Relaxed surfaces of BaNb3O6 (P6322)

Miller indices refer to the conventional cell with roughly a = 5.1 Å, c = 13.1 Å. A slab's termination, or an adsorbate's site, needn't be the most stable one. Unless it was free, the lattice is the bulk crystal's, which may come from another functional.

A (0001) slab (4 Ba, 12 Nb and 24 O atoms), relaxed in r2SCAN:
40
Lattice="5.1036 0 0 0 8.8398 0 0 0 29.261" pbc="T T F"
Ba 2.568 7.358 8.226
O 4.269 1.434 10.024
O 1.702 2.962 10.03
O 4.242 4.447 10.031
O 1.73 5.948 10.027
O 4.214 7.377 10.02
O 1.711 8.77 10.018
Nb 2.567 1.485 11.191
Nb 0.009 2.948 11.22
Nb 5.095 5.886 11.234
Nb 5.095 0.007 11.279
Nb 2.567 4.411 11.256
Nb 2.546 7.366 11.385
O 1.7 0.054 12.522
O 4.232 1.485 12.484
O 1.715 2.922 12.478
O 4.27 4.428 12.493
O 1.666 5.863 12.532
O 4.287 7.351 12.541
Ba 2.566 1.475 14.612
Ba 5.09 5.895 14.649
O 0.886 1.443 16.729
O 3.368 2.931 16.72
O 0.852 4.474 16.739
O 3.386 0.008 16.768
O 3.424 5.905 16.777
O 0.837 7.342 16.783
Nb 0.006 2.946 17.876
Nb 2.561 1.466 18.027
Nb 2.56 4.427 17.982
Nb 2.542 7.367 18.041
Nb 5.089 8.831 18.005
Nb 5.088 5.905 18.07
O 3.413 0.028 19.23
O 0.822 1.528 19.234
O 3.441 2.957 19.241
O 0.84 4.35 19.243
O 3.387 5.854 19.237
O 0.85 7.382 19.231
Ba 5.087 2.938 21.035

A (0001) slab (2 Ba, 6 Nb and 12 O atoms), relaxed in r2SCAN with the first 7 atoms held:
20
Lattice="5.1036 0 0 -2.5518 4.4199 0 0 0 27.1389" pbc="T T F"
Nb 2.552 1.473 11.212
Nb 0 0 11.265
Nb 0 2.947 11.319
O 1.706 0.033 12.508
O 4.222 1.461 12.508
O 1.727 2.926 12.508
Ba 2.552 1.473 14.63
Ba 0 2.947 8.107
O -0.82 1.498 9.982
O 1.665 2.96 9.982
O -0.844 4.381 9.982
O 3.388 0.024 16.752
O 0.878 1.474 16.752
O 3.389 2.923 16.752
Nb 0 0 17.997
Nb 0 2.947 17.998
Nb 2.552 1.473 18.064
O 0.832 1.473 19.165
O -1.692 2.963 19.165
O 0.86 4.404 19.165
